Relaxed structures: amorphous Fe72Co15B13

A learned potential made each cell by melting and quenching, and DFT then relaxed it at 0 K.

A cell of the glass, with its volume free (13 B, 15 Co and 72 Fe atoms), relaxed in r2SCAN:
100
Lattice="10.3263 0 0 0 10.3263 0 0 0 10.3263" pbc="T T T"
Fe 5.866 1.139 0.138
Co 7.183 3.187 0.121
Fe 8.104 5.336 0.12
Fe 6.466 7.112 0.091
Fe 2.308 9.504 0.346
Co 7.892 9.913 0.612
B 4.253 10.011 0.677
Fe 0.164 8.436 0.882
Co 9.424 1.879 0.999
Fe 4.14 7.743 1.055
Co 2.666 5.208 1.238
Fe 5.21 5.308 1.344
Fe 3.611 1.518 1.5
Fe 0.072 5.757 1.539
Fe 8.358 7.597 1.627
Fe 5.849 9.537 1.716
Fe 1.243 0.747 1.793
Fe 5.793 2.958 1.853
B 7.145 5.798 1.91
Fe 1.17 3.417 2.012
Co 2.054 7.335 1.993
Fe 8.415 3.893 2.093
Fe 7.473 1.263 2.307
B 1.326 9.125 2.525
Fe 9.529 9.921 2.455
B 7.576 9.413 2.749
Fe 3.522 9.577 2.68
Fe 3.649 3.751 2.778
Fe 6.123 7.358 2.858
Fe 9.923 1.98 3.26
Fe 3.918 6.399 3.283
Fe 0.015 7.478 3.359
Fe 2.569 1.651 3.642
Fe 6.015 4.637 3.563
Fe 5.2 1.594 3.669
Fe 8.127 5.931 3.724
Fe 1.71 5.579 3.821
Fe 9.905 4.377 3.933
Fe 7.636 2.804 4.221
Co 2.262 8.219 4.216
Co 8.225 8.231 4.186
Fe 6.048 9.388 4.234
Fe 0.886 10.259 4.277
B 4.426 8.071 4.493
Fe 8.342 0.37 4.553
Fe 1.607 3.385 4.926
Fe 3.792 4.603 5.005
Fe 3.707 10.157 4.989
Fe 5.595 6.223 5.314
Co 9.781 2.399 5.493
B 1.334 7.053 5.478
Co 9.929 6.149 5.59
Fe 9.998 8.497 5.644
Fe 3.928 2.333 5.747
Fe 5.937 0.888 5.878
Fe 5.986 3.5 5.916
Co 8.059 4.627 5.901
Fe 1.818 1.295 6.101
B 10.254 4.208 6.123
Fe 3.352 7.016 6.07
Fe 7.576 7.152 6.184
Co 1.806 5.101 6.548
Fe 5.178 8.736 6.474
Fe 1.907 9.179 6.458
Co 7.739 9.478 6.489
Fe 10.019 0.435 6.643
Fe 7.921 1.761 6.837
B 6.393 5.221 7.079
Fe 3.938 0.351 7.313
B 9.334 7.151 7.359
Fe 4.207 4.577 7.452
Fe 1.124 7.088 7.596
Fe 0.209 2.716 7.825
Fe 5.218 6.759 7.835
Fe 2.81 2.611 7.946
Fe 9.909 5.161 7.918
B 6.582 8.238 7.925
B 2.997 6.254 8.011
Co 10.011 8.941 7.963
B 8.599 0.024 8.134
Fe 5.53 2.397 8.127
Fe 7.894 3.815 8.121
Fe 6.472 0.14 8.266
Fe 7.683 6.29 8.325
Fe 1.663 0.335 8.401
Fe 3.183 8.384 8.453
Fe 1.905 4.625 9.039
Co 8.048 8.592 9.146
Fe 5.962 4.74 9.206
B 1.125 8.672 9.204
Fe 8.272 1.662 9.271
Co 3.749 0.897 9.481
Fe 5.185 8.952 9.479
Fe 9.812 6.886 9.556
Fe 4.064 6.023 9.725
Fe 10.075 0.078 9.884
Fe 1.87 6.899 9.994
Fe 1.547 2.11 10.117
Fe 9.951 3.855 10.109
Fe 3.984 3.434 10.192

A cell of the glass, with its volume free (13 B, 15 Co and 72 Fe atoms), relaxed in r2SCAN:
100
Lattice="10.3156 0 0 0 10.3156 0 0 0 10.3156" pbc="T T T"
Fe 2.577 0.806 0.266
Fe 8.33 2.251 0.342
B 8.574 6.874 0.425
B 6.863 3.59 0.503
Fe 0.341 6.867 0.497
Fe 2.705 7.259 0.543
Fe 7.434 0.052 0.745
Fe 0.285 2.643 0.693
Fe 5.031 6.849 0.987
Fe 4.597 9.485 1.05
Co 7.088 8.058 1.208
Fe 9.384 8.847 1.391
Fe 1.613 9.159 1.398
Co 5.01 4.115 1.496
Fe 0.878 4.83 1.542
Fe 7.042 5.502 1.58
Fe 2.684 3.075 1.704
Co 4.451 1.523 1.869
Fe 9.164 1.015 2.249
Fe 6.707 2.189 2.158
Fe 3.164 5.546 2.231
B 3.026 0.038 2.329
Co 1.136 0.906 2.331
Fe 8.768 3.789 2.365
Fe 9.107 6.427 2.424
B 5.547 8.298 2.64
Fe 1.107 7.245 2.77
Fe 3.458 7.937 2.821
Co 6.967 10.15 3.015
Fe 0.494 2.92 3.225
B 2.109 4.167 3.379
Fe 5.3 6.175 3.463
Fe 4.61 9.991 3.547
Co 6.67 4.044 3.64
Fe 7.352 7.841 3.58
Fe 10.202 9.321 3.554
Fe 4.264 3.721 3.722
Fe 2.844 1.732 3.926
Fe 0.35 5.322 4.045
Fe 8.123 1.884 4.135
Fe 2.156 9.768 4.265
Fe 5.564 1.656 4.387
Fe 2.857 5.73 4.649
Fe 9.521 7.412 4.822
Fe 0.145 1.278 4.911
Fe 7.413 5.724 5.021
Fe 9.278 3.673 5.074
Fe 4.046 8.103 5.11
Fe 1.56 7.658 5.181
Co 1.809 3.548 5.32
Co 6.157 9.513 5.299
Fe 8.722 9.831 5.335
B 7.112 0.919 5.585
B 7.645 8.089 5.55
B 0.517 9.539 5.642
B 9.301 5.605 5.716
Co 3.992 0.234 5.759
Fe 4.842 4.987 5.839
Fe 6.704 3.237 5.939
Fe 4.014 2.56 6.006
Fe 5.957 7.23 6.321
Fe 1.906 1.191 6.507
Fe 0.794 5.68 6.592
Fe 8.53 1.838 6.76
Fe 3.373 6.625 6.94
Co 0.301 2.927 6.987
Fe 2.243 9.087 7.023
Fe 8.303 6.889 7.084
Fe 10.277 8.157 7.17
Fe 6.009 1.072 7.33
Fe 4.75 9 7.347
Fe 7.445 9.268 7.332
Fe 8.813 4.444 7.434
Fe 10.179 0.245 7.546
Fe 6.528 5.202 7.548
Fe 2.575 4.039 7.624
Co 5.049 3.213 7.904
B 4.378 5.121 8.103
Fe 3.719 0.93 8.192
B 1.768 0.154 8.613
Fe 1.756 6.713 8.613
Fe 7.27 3.114 8.665
Fe 8.02 0.75 8.848
Fe 1.36 2.108 8.846
B 9.473 2.568 8.825
Co 9.621 6.507 8.847
Fe 4.655 7.041 8.917
Fe 0.51 4.456 9.016
Fe 7.025 6.883 9.333
Fe 8.726 8.72 9.346
Fe 3.285 9.062 9.338
Fe 6.017 9.353 9.336
Co 0.86 8.798 9.398
Co 5.706 4.842 9.733
Fe 3.802 2.858 9.834
Fe 3.181 5.146 10.012
Fe 5.766 1.58 10.081
Co 10.114 0.457 10.172
B 1.905 3.6 10.206
Fe 8.748 4.723 10.286

A cell of the glass, with its volume free (13 B, 15 Co and 72 Fe atoms), relaxed in r2SCAN:
100
Lattice="10.3038 0 0 0 10.3038 0 0 0 10.3038" pbc="T T T"
Fe 2.466 7.749 0.144
Fe 0.025 9.658 0.124
Fe 6.169 3.655 0.284
Fe 5.258 1.119 0.446
Co 1.112 1.482 0.409
B 4.178 2.986 0.426
Fe 0.492 5.569 0.435
Fe 7.56 1.722 0.519
Co 8.451 8.149 0.528
Fe 6.685 6.379 0.606
Fe 4.406 5.043 0.881
Fe 2.172 3.647 0.975
B 8.329 10.151 0.98
Co 10.094 3.279 1.301
Co 4.744 7.335 1.545
Fe 3.255 1.555 1.751
Fe 2.457 5.932 1.777
Co 6.523 9.337 1.757
Co 9.65 1.1 1.937
Fe 8.77 5.853 1.875
Fe 0.493 7.493 1.893
Fe 3.941 9.506 1.885
Fe 1.523 9.823 2.071
Fe 7.932 3.436 2.263
Fe 5.333 2.83 2.392
B 2.629 7.852 2.364
Fe 7.426 1.003 2.717
Fe 6.174 5.13 2.701
Fe 9.145 9.136 2.699
Fe 1.376 2.28 2.949
Fe 0.408 4.748 3.028
Fe 7.202 7.381 2.979
Fe 3.211 4.181 3.159
Fe 5.174 0.529 3.428
B 0.393 0.51 3.547
Fe 4.318 6.49 3.591
B 7.374 9.482 3.753
Fe 1.623 6.508 4.004
Fe 9.582 2.704 4.093
Fe 9.471 6.825 4.127
Fe 2.585 0.526 4.16
Fe 3.248 8.616 4.158
Fe 8.078 4.887 4.296
Fe 5.612 8.642 4.311
Co 4.033 2.323 4.446
Fe 6.915 2.684 4.384
Fe 0.69 8.905 4.397
Fe 8.924 0.419 4.608
Fe 5.239 4.356 4.787
Fe 1.765 3.515 5.052
Fe 6.463 6.506 5.225
Fe 6.722 0.43 5.371
Fe 3.273 5.502 5.442
Fe 8.336 8.58 5.481
Fe 0.66 1.041 5.566
B 2.335 7.433 5.684
Fe 10.034 4.857 5.775
Fe 4.423 10.224 6.026
Co 8.45 2.48 6.199
B 3.834 3.57 6.193
B 1.477 5.879 6.227
Fe 4.496 7.521 6.224
Co 0.301 7.494 6.286
Fe 2.156 9.4 6.345
Fe 5.544 2.29 6.455
B 10.27 9.513 6.514
Fe 2.864 1.79 6.636
Fe 6.954 4.375 6.576
Fe 8.35 6.47 6.917
Co 0.404 2.758 7.046
Fe 6.412 8.87 7.07
Fe 8.704 0.414 7.228
Fe 4.663 5.233 7.254
B 6.205 6.58 7.323
B 6.657 0.689 7.413
Fe 2.258 4.238 7.391
Co 2.663 6.825 7.645
Fe 8.947 4.191 7.944
B 2.884 0.222 7.969
Fe 0.829 0.652 8.086
Fe 3.873 8.764 8.207
Fe 0.483 6.153 8.271
Fe 9.192 8.498 8.268
Fe 4.879 0.692 8.426
Co 7.055 2.41 8.505
Fe 1.298 8.663 8.467
Fe 4.747 3.281 8.579
Co 6.662 5.103 8.799
Co 6.954 7.633 8.894
Fe 2.756 2.147 9.186
Fe 0.654 3.653 9.229
Fe 4.733 6.659 9.185
Fe 9.376 1.789 9.323
Fe 7.338 10.122 9.332
Co 2.685 5.197 9.468
Fe 8.78 6.252 9.488
B 0.114 7.579 9.964
Fe 2.837 10.158 10.045
Fe 5.262 8.928 10.105
Fe 8.458 4.081 10.25

A cell of the glass, with its volume free (13 B, 15 Co and 72 Fe atoms), relaxed in r2SCAN:
100
Lattice="10.3322 0 0 0 10.3322 0 0 0 10.3322" pbc="T T T"
Fe 8.951 0.982 0.067
Fe 2.534 2.194 0.083
Co 0.086 2.992 0.074
Fe 8.444 8.799 0.187
B 4.512 8.441 0.268
Fe 1.702 4.819 0.486
Fe 5.7 4.888 0.717
B 3.681 5.462 0.65
Co 6.354 9.864 0.745
B 5.308 2.903 0.83
Fe 3.376 10.117 0.771
Fe 6.237 7.417 0.922
Fe 8.358 4.052 0.995
Fe 0.814 0.714 1.107
Fe 9.146 6.64 1.148
Fe 2.85 7.317 1.3
Fe 7.089 1.751 1.421
Fe 0.209 8.636 1.612
B 0.92 6.464 1.675
Co 4.853 1.274 1.874
Fe 3.709 3.659 1.936
Fe 1.222 3.05 2.156
Co 4.792 8.725 2.308
Fe 8.705 0.139 2.397
Fe 7.286 5.859 2.408
Fe 9.277 2.435 2.502
Fe 10.095 4.929 2.544
Fe 4.699 5.991 2.543
Co 2.779 1.394 2.657
Fe 7.644 8.427 2.715
Fe 6.158 3.633 2.843
Co 2.204 9.326 2.785
Fe 2.362 5.406 2.953
B 5.958 7.366 3.202
Co 6.425 0.273 3.296
Fe 1.04 7.296 3.557
Fe 0.897 0.982 3.773
Co 4.614 2.31 4.042
Fe 8.245 4.47 4.033
Fe 9.96 9.221 3.991
Fe 4.107 10.155 3.953
Fe 8.938 6.905 4.124
B 9.247 1.038 4.237
Co 7.513 2.115 4.288
Fe 2.273 3.302 4.276
Co 4.377 4.669 4.424
Fe 3.741 7.39 4.368
Fe 10.011 2.915 4.826
Fe 5.978 8.785 4.758
Fe 0.473 5.219 4.878
Fe 6.324 6.18 4.891
Fe 1.948 9.128 5.115
Co 8.078 10.011 5.177
Co 2.794 1.02 5.377
B 1.697 6.942 5.447
Fe 5.702 1.127 5.684
Fe 6.33 3.793 5.667
B 8.336 3.475 5.883
Fe 2.646 5.203 5.942
Fe 10.325 0.48 6.04
Fe 3.847 3.07 6.244
Fe 0.028 8.062 6.229
Fe 8.829 5.537 6.251
Fe 7.816 7.89 6.265
Co 4.107 9.664 6.387
Fe 1.488 2.451 6.472
Fe 8.075 1.63 6.806
Fe 5.241 7.659 6.828
Fe 2.755 7.637 7.046
Co 6.529 9.755 7.044
Fe 4.601 5.234 7.218
Fe 9.905 3.405 7.321
Fe 0.758 5.926 7.321
Fe 6.82 6.066 7.47
Fe 1.675 9.845 7.525
B 5.197 0.776 7.764
Fe 5.555 2.799 7.785
Fe 8.957 9.705 7.834
Fe 7.758 3.998 7.925
Fe 3.163 1.453 8.07
B 0.948 7.92 8.18
Fe 1.829 3.792 8.438
Fe 9.148 7.237 8.39
Fe 0.426 1.429 8.588
Fe 4.659 9.379 8.744
Fe 6.873 8.221 8.771
B 8.758 2.424 8.914
B 5.947 4.753 8.882
Fe 2.624 6.055 8.919
Fe 7.049 0.63 9.03
Fe 9.787 4.973 9.287
Fe 4.881 6.689 9.359
B 2.034 0.297 9.509
Fe 4.084 3.911 9.531
Fe 2.61 8.495 9.472
Fe 0.292 9.419 9.617
Fe 4.901 1.372 9.815
Co 6.839 3.062 9.805
Fe 7.51 5.888 9.824
Fe 0.686 7.038 10.06
